Relaxed point defects in BeZn3S4 (Pmn21)

Each is one defect in a periodic cell, named by the atoms that it adds and removes. Nearby atoms may have rearranged, and its site needn't be the most stable one. Unless it was free, the lattice is the bulk crystal's, which may come from another functional.

P in place of one S atom (Be8PS31Zn24, charge +1), relaxed in r2SCAN+rVV10:
64
Lattice="7.3909 6.3979 -6.0814 7.3909 -6.3979 -6.0814 -7.3909 6.3979 -6.0814" pbc="T T T"
S 7.412 5.272 -16.146
Zn 5.527 4.254 -15.212
Zn 9.243 4.254 -15.163
Be 3.728 7.49 -15.204
S 11.093 1.132 -13.08
S 3.707 7.537 -13.096
S 1.74 4.337 -12.92
S 5.647 4.344 -12.895
S 9.115 4.322 -12.861
S 1.731 10.715 -12.857
S 7.349 0.934 -12.83
Zn 5.459 2.128 -12.251
Zn 1.891 2.109 -12.178
Zn 9.219 2.119 -12.182
Zn 3.681 5.407 -12.175
Be 0.022 5.295 -12.145
Be 7.387 5.29 -12.148
Zn 1.854 8.526 -12.116
S 7.379 -1.115 -10.054
S 4.716 2.28 -9.986
S 7.357 5.214 -10.037
S 0.017 5.278 -10.032
S 9.399 2.102 -9.855
P 2.487 2.241 -9.95
S 3.67 5.641 -9.864
S -1.95 8.461 -9.858
S 3.723 -1.026 -9.83
S 11.1 -0.89 -9.849
S -1.935 2.099 -9.846
S 1.928 8.478 -9.807
Zn 5.572 -2.162 -9.062
Zn 9.271 -2.153 -9.145
Zn -1.834 4.302 -9.079
Zn 1.913 4.32 -9.119
Zn 9.241 4.294 -9.075
Zn 5.421 4.385 -9.102
Zn -0.015 7.395 -9.094
Be 3.699 7.559 -9.113
Zn -0.286 0.816 -8.988
Zn 7.803 0.792 -8.97
Be 3.629 0.795 -8.933
S -3.711 7.454 -7.11
S 3.707 1.041 -6.913
S 7.42 -5.489 -6.794
S 5.678 -2.079 -6.766
S 0.021 0.904 -6.763
S 7.397 0.907 -6.769
S -1.725 4.325 -6.773
S 5.651 4.328 -6.807
S 1.733 4.359 -6.796
Zn 5.582 -4.287 -6.095
Zn 5.548 2.138 -6.089
Zn 1.865 2.162 -6.094
Be -0.002 5.334 -6.093
Be 7.394 5.326 -6.109
Zn -3.695 5.386 -6.083
Zn 3.695 5.399 -6.089
Zn 3.701 -1.088 -6.033
Zn -1.831 2.131 -6.046
S 1.948 2.048 -3.781
S 3.697 -0.941 -3.743
S -1.919 2.071 -3.737
Be 3.697 1.057 -3.11
Zn 0.009 0.963 -3.04

P in place of one S atom (Be8PS31Zn24, charge +3), relaxed in r2SCAN+rVV10:
64
Lattice="7.3909 6.3979 -6.0814 7.3909 -6.3979 -6.0814 -7.3909 6.3979 -6.0814" pbc="T T T"
S 7.44 5.291 -16.129
Zn 5.6 4.204 -15.186
Zn 9.258 4.254 -15.149
S 3.8 1.037 -13.112
S 11.101 1.119 -13.052
S 3.674 7.454 -13.061
Zn 1.818 2.017 -13.032
S 5.681 4.292 -12.874
S 9.124 4.29 -12.866
S 1.751 10.691 -12.855
S 7.421 0.879 -12.849
S 1.75 4.218 -12.362
Zn 5.598 2.111 -12.151
Be 7.412 5.271 -12.169
Be 0.038 11.671 -12.165
Zn 9.249 2.102 -12.117
Zn 3.834 5.406 -12.06
Zn 1.856 8.498 -12.123
P 0.965 3.449 -10.476
S -0.191 5.242 -10.083
S 7.426 5.248 -10.07
S 7.348 -1.081 -10.041
S 3.67 -0.897 -9.85
S 11.149 -0.931 -9.774
S -2.092 2.068 -9.822
S 5.415 2.102 -9.834
S 9.327 2.067 -9.81
S 3.872 5.586 -9.769
S -1.868 8.398 -9.832
S 2.007 8.46 -9.818
Zn 9.277 -2.146 -9.666
Zn 5.52 -2.139 -9.132
Zn 7.402 1.044 -9.123
Be 10.999 1.059 -9.078
Zn 9.241 4.262 -9.078
Be -3.594 7.424 -9.14
Be 3.753 7.546 -9.066
Zn -0.396 0.834 -9.018
Zn -2.033 4.232 -9.032
Zn 5.64 4.28 -9.034
Zn 0.111 7.456 -9.039
Be 4.126 0.835 -8.95
Zn 2.264 4.353 -8.857
S 3.724 1.084 -6.986
S 7.322 -5.553 -6.845
S 5.625 -2.098 -6.829
S 0.002 0.887 -6.793
S 7.419 0.894 -6.816
S -1.723 4.289 -6.774
S 1.797 4.32 -6.664
S 5.694 4.288 -6.744
Zn 3.669 -1.067 -6.073
Be 7.221 -1.021 -6.134
Zn -1.865 2.093 -6.075
Zn 1.837 2.068 -6.109
Zn 5.596 2.095 -6.054
Zn -3.692 5.325 -6.085
Be -0.024 5.315 -6.078
Zn 5.563 -4.271 -6.047
Zn 3.812 5.432 -6.024
S 3.649 -0.916 -3.773
S -1.949 2.102 -3.771
S 1.974 2.003 -3.714
Zn -0.092 0.943 -3.1

P in place of one S atom (Be8PS31Zn24, charge +2, atomic moments summing to 0.6 μB), loosely relaxed in r2SCAN+rVV10:
64
Lattice="7.3909 6.3979 -6.0814 7.3909 -6.3979 -6.0814 -7.3909 6.3979 -6.0814" pbc="T T T"
S 7.406 5.28 -16.142
Zn 5.52 4.243 -15.222
Be 3.706 7.497 -15.204
Zn 9.221 4.258 -15.145
S 11.087 1.119 -13.078
S 3.699 7.536 -13.094
S 1.746 4.312 -12.887
S 5.644 4.337 -12.894
S 9.111 4.32 -12.855
S 1.727 10.712 -12.855
S 7.37 0.916 -12.84
Zn 1.883 2.059 -12.255
Zn 5.492 2.112 -12.322
Zn 9.225 2.117 -12.177
Zn 3.687 5.415 -12.181
Be 0.015 5.279 -12.131
Be 7.382 5.285 -12.145
Zn 1.852 8.527 -12.111
S 7.373 -1.127 -10.042
S 4.738 2.32 -10.025
P 2.591 2.365 -10.045
S 0.025 5.237 -10.021
S 7.366 5.232 -10.038
S -1.977 2.111 -9.857
S 9.388 2.109 -9.855
S 3.674 5.637 -9.862
S -1.942 8.446 -9.861
S 3.687 -0.981 -9.849
S 11.088 -0.894 -9.831
S 1.922 8.488 -9.804
Zn 9.269 -2.168 -9.136
Zn 5.555 -2.149 -9.061
Zn -1.853 4.301 -9.071
Zn 9.242 4.298 -9.072
Zn 5.455 4.442 -9.069
Zn -0.003 7.376 -9.104
Be 3.679 7.57 -9.1
Zn -0.417 0.779 -8.959
Zn 1.917 4.381 -9.034
Be 3.805 0.793 -8.921
Zn 7.848 0.763 -8.949
S -3.696 7.437 -7.125
S 3.709 1.054 -6.94
S 7.398 -5.491 -6.791
S 5.669 -2.072 -6.773
S 0.009 0.897 -6.761
S 7.402 0.886 -6.756
S -1.722 4.314 -6.769
S 5.652 4.325 -6.794
S 1.739 4.353 -6.759
Zn 5.56 -4.279 -6.101
Zn 5.569 2.137 -6.083
Zn 1.841 2.151 -6.092
Be -0.012 5.327 -6.079
Be 7.396 5.321 -6.103
Zn -3.69 5.363 -6.114
Zn 3.704 5.401 -6.065
Zn 3.689 -1.092 -6.044
Zn -1.842 2.127 -6.038
S 3.694 -0.941 -3.758
S 1.947 2.043 -3.787
S -1.947 2.079 -3.731
Be 3.697 1.047 -3.126
Zn 0.001 0.98 -3.042

P in place of one S atom (Be8PS31Zn24, atomic moments summing to 0.6 μB), relaxed in r2SCAN+rVV10:
64
Lattice="7.3909 6.3979 -6.0814 7.3909 -6.3979 -6.0814 -7.3909 6.3979 -6.0814" pbc="T T T"
S 7.394 5.334 -16.133
Zn 5.544 4.302 -15.198
Zn 9.244 4.302 -15.205
S 3.705 1.1 -13.128
S 11.078 1.106 -13.098
S 3.688 7.497 -13.094
S 7.391 0.897 -12.887
S 1.732 4.305 -12.894
S 5.653 4.318 -12.879
S 9.125 4.322 -12.885
S 1.732 10.72 -12.876
Zn 5.542 2.105 -12.166
Zn 9.224 2.116 -12.159
Be 7.387 5.31 -12.175
Zn 3.682 5.371 -12.173
Zn 1.84 8.515 -12.158
Zn 1.841 2.083 -12.145
S 0.003 5.272 -10.053
S 7.394 5.292 -10.062
S 7.383 -1.122 -10.049
P 1.977 2.034 -9.869
S 3.691 -0.872 -9.847
S 11.081 -0.906 -9.841
S -1.999 2.082 -9.847
S 5.495 2.082 -9.84
S 9.351 2.079 -9.839
S 3.681 5.466 -9.842
S -1.939 8.482 -9.838
S 1.955 8.481 -9.836
Zn 5.522 -2.112 -9.112
Zn 9.242 -2.131 -9.125
Zn 7.418 1.003 -9.121
Zn -0.018 1.109 -9.123
Be 3.771 1.135 -9.107
Be 11.072 1.082 -9.129
Zn -1.865 4.281 -9.117
Zn 1.832 4.275 -9.052
Zn 5.548 4.285 -9.114
Zn 9.244 4.287 -9.113
Zn 0.005 7.411 -9.126
Be 3.681 7.476 -9.126
S 3.722 1.109 -6.996
S 7.378 -5.499 -6.836
S 5.655 -2.08 -6.798
S -0.012 0.903 -6.791
S 7.401 0.892 -6.798
S -1.738 4.317 -6.797
S 1.733 4.323 -6.759
S 5.657 4.324 -6.793
Zn 5.554 -4.29 -6.085
Be 7.399 -1.099 -6.095
Zn 3.696 -1.016 -6.087
Zn -1.849 2.111 -6.079
Zn 1.844 2.099 -6.087
Zn 5.572 2.12 -6.07
Be -0.012 5.312 -6.081
Be 7.39 5.327 -6.094
Zn -3.697 5.394 -6.092
Zn 3.701 5.388 -6.079
S 3.694 -0.902 -3.769
S -1.984 2.073 -3.76
S 1.961 2.066 -3.767
Zn -0.008 1.02 -3.061
Be 3.706 1.085 -3.063

P in place of one S atom (Be20PS79Zn60, charge -1), relaxed in r2SCAN+rVV10:
160
Lattice="-14.7817 0 0 -7.3909 -6.3979 12.1628 -7.3909 12.7958 6.0814" pbc="T T T"
S -7.392 -1.1 2.114
S -11.091 -0.902 2.323
S -3.692 -0.901 2.322
S -16.75 2.073 2.299
S -12.816 2.073 2.301
S -9.346 2.082 2.33
S -5.44 2.082 2.331
Be -11.092 1.094 3.035
Be -3.692 1.096 3.036
Zn -9.253 4.289 3.047
Zn -5.53 4.289 3.05
Zn -14.785 1.007 3.122
Zn -7.394 1.026 3.052
Zn -16.633 4.25 3.066
Zn -12.926 4.249 3.067
S -18.495 1.129 5.146
S -11.067 1.128 5.146
S -18.484 7.519 5.151
S -11.079 7.518 5.15
S -16.526 -2.111 5.368
S -13.034 -2.111 5.369
S -9.134 -2.07 5.371
S -5.647 -2.07 5.369
P -14.78 0.871 5.375
S -7.391 0.906 5.371
S -16.532 4.332 5.377
S -13.03 4.331 5.377
S -9.127 4.328 5.369
S -5.655 4.329 5.371
S -14.782 7.309 5.368
S -7.391 7.309 5.36
S -20.433 10.719 5.354
S -16.522 10.723 5.375
S -13.044 10.722 5.371
S -9.131 10.72 5.356
Be -14.782 -1.093 6.074
Be -7.39 -1.085 6.068
Zn -18.451 -0.992 6.061
Zn -11.112 -0.991 6.066
Zn -16.55 2.072 6.07
Zn -13.009 2.072 6.07
Zn -9.234 2.115 6.089
Zn -5.548 2.116 6.089
Be -14.781 5.304 6.061
Be -7.391 5.318 6.07
Zn -18.467 5.384 6.076
Zn -11.094 5.384 6.075
Zn -20.338 8.519 6.097
Zn -16.624 8.512 6.096
Zn -12.941 8.511 6.092
Zn -9.226 8.52 6.098
Be -14.782 11.713 6.078
Be -7.391 11.712 6.056
Zn -18.485 11.788 6.085
Zn -11.082 11.787 6.084
S -14.779 -1.131 8.209
S -7.392 -1.109 8.187
S -14.784 5.293 8.188
S -7.393 5.301 8.19
S -22.173 11.694 8.151
S -16.741 -4.326 8.413
S -12.821 -4.326 8.411
S -9.354 -4.319 8.401
S -5.429 -4.318 8.402
S -18.472 -0.9 8.396
S -11.093 -0.898 8.4
S -20.221 2.079 8.414
S -16.76 2.086 8.422
S -12.804 2.087 8.422
S -9.347 2.08 8.413
S -18.479 5.498 8.403
S -11.087 5.499 8.404
S -20.214 8.485 8.412
S -16.738 8.48 8.416
S -12.823 8.482 8.412
S -9.348 8.483 8.413
Zn -20.306 -2.103 9.122
Zn -16.633 -2.11 9.133
Zn -12.927 -2.114 9.134
Zn -9.258 -2.103 9.12
Zn -14.779 1.02 9.07
Zn -7.395 1.015 9.123
Be -18.475 1.09 9.118
Be -11.089 1.092 9.119
Zn -20.319 4.289 9.122
Zn -16.64 4.276 9.118
Zn -12.928 4.277 9.115
Zn -9.25 4.29 9.123
Zn -22.17 7.425 9.13
Zn -14.777 7.408 9.121
Be -18.479 7.485 9.111
Be -11.083 7.486 9.111
Zn -20.341 10.707 9.135
Zn -16.643 10.695 9.135
Zn -12.92 10.696 9.13
Zn -9.224 10.705 9.132
S -18.474 -5.289 11.222
S -11.092 -5.29 11.222
S -18.478 1.106 11.239
S -11.083 1.107 11.24
S -18.471 7.491 11.229
S -11.092 7.492 11.229
S -14.783 -5.492 11.447
S -7.391 -5.488 11.43
S -20.434 -2.075 11.442
S -9.127 -2.076 11.441
S -14.781 0.896 11.424
S -23.91 4.313 11.449
S -20.436 4.312 11.448
S -16.515 4.319 11.446
S -13.048 4.318 11.444
S -14.782 7.305 11.446
S -16.522 -2.08 11.457
S -13.038 -2.08 11.458
S -22.173 0.902 11.451
S -22.173 7.292 11.451
Be -14.781 5.312 12.148
Zn -20.33 -4.281 12.172
Zn -16.625 -4.284 12.18
Zn -12.941 -4.284 12.182
Zn -9.235 -4.283 12.17
Be -22.172 -1.092 12.157
Be -14.781 -1.085 12.15
Zn -18.479 -1.018 12.168
Zn -11.08 -1.017 12.168
Zn -24.012 2.109 12.182
Zn -20.331 2.106 12.179
Zn -16.609 2.109 12.154
Zn -12.953 2.108 12.153
Be -22.172 5.305 12.153
Zn -18.473 5.37 12.155
Zn -11.091 5.371 12.154
Zn -24.021 8.504 12.17
Zn -20.325 8.504 12.168
Zn -16.625 8.52 12.162
Zn -12.94 8.521 12.163
S -22.171 -1.125 14.274
S -14.781 -1.109 14.271
S -22.174 5.288 14.274
S -14.782 5.293 14.264
S -18.486 -0.906 14.49
S -11.077 -0.909 14.49
S -24.127 2.074 14.5
S -20.218 2.075 14.498
S -16.739 2.073 14.48
S -12.824 2.072 14.48
S -25.868 5.486 14.48
S -18.477 5.486 14.48
Zn -22.171 0.99 15.206
Zn -14.781 1.011 15.199
Be -25.869 1.081 15.195
Be -18.475 1.083 15.195
Zn -24.028 4.281 15.219
Zn -20.319 4.284 15.214
Zn -16.634 4.278 15.202
Zn -12.928 4.278 15.199
Zn -22.17 7.416 15.208
Zn -14.782 7.419 15.194
Be -25.867 7.477 15.19
Be -18.478 7.477 15.19
